Relaxed surfaces of NaAgF4 (Cmc21)

Miller indices refer to the conventional cell with roughly a = 5.6 Å, b = 11.5 Å, c = 5.3 Å. A slab's termination, or an adsorbate's site, needn't be the most stable one. Unless it was free, the lattice is the bulk crystal's, which may come from another functional.

A (010) slab (4 Ag, 16 F and 4 Na atoms), relaxed in r2SCAN+D3(BJ) with the first 8 atoms held:
24
Lattice="5.2281 0 0 0 5.3906 0 0 0 25.338" pbc="T T F"
Na 2.59 2.695 11.075
Ag 0.023 0 11.183
F 0.987 1.313 12.193
F 0.987 4.077 12.193
F 3.601 1.382 13.145
F 3.601 4.009 13.145
Ag 2.637 2.695 14.154
Na 5.204 0 14.263
F 3.719 1.32 7.475
F 3.719 4.071 7.475
Ag 2.699 0 8.382
Na 5.121 2.695 8.575
F 1.612 1.332 9.279
F 1.612 4.059 9.279
F 4.225 1.331 10.244
F 4.225 4.059 10.244
F 1.611 1.364 15.094
F 1.611 4.027 15.094
F 4.226 1.363 16.059
F 4.226 4.027 16.059
Na 2.507 0 16.763
Ag 0.084 2.695 16.956
F 1.104 1.375 17.863
F 1.104 4.015 17.863

A (010) slab (6 Ag, 24 F and 6 Na atoms), relaxed in r2SCAN+D3(BJ) with the first 16 atoms held:
36
Lattice="5.2281 0 0 0 5.3906 0 0 0 31.073" pbc="T T F"
F 0.987 1.313 12.193
F 0.987 4.077 12.193
F 3.601 1.382 13.145
F 3.601 4.009 13.145
Ag 2.637 2.695 14.154
Na 5.204 0 14.263
F 1.628 1.366 15.125
F 1.628 4.025 15.125
F 4.242 1.366 15.948
F 4.242 4.025 15.948
Na 2.59 0 16.81
Ag 0.023 2.695 16.919
F 0.987 1.382 17.928
F 0.987 4.009 17.928
F 3.601 1.313 18.88
F 3.601 4.077 18.88
F 3.693 1.32 7.488
F 3.693 4.071 7.488
Ag 2.667 0 8.387
Na 5.078 2.695 8.599
F 1.571 1.332 9.271
F 1.571 4.058 9.271
F 4.187 1.329 10.276
F 4.187 4.061 10.276
Na 2.501 2.695 11.029
Ag 5.219 0 11.215
Ag 2.605 0 19.858
Na 5.115 2.695 20.044
F 1.573 1.329 20.797
F 1.573 4.061 20.797
F 4.185 1.332 21.802
F 4.185 4.058 21.802
Na 2.464 2.695 22.474
Ag 0.053 0 22.686
F 1.079 1.32 23.585
F 1.079 4.071 23.585
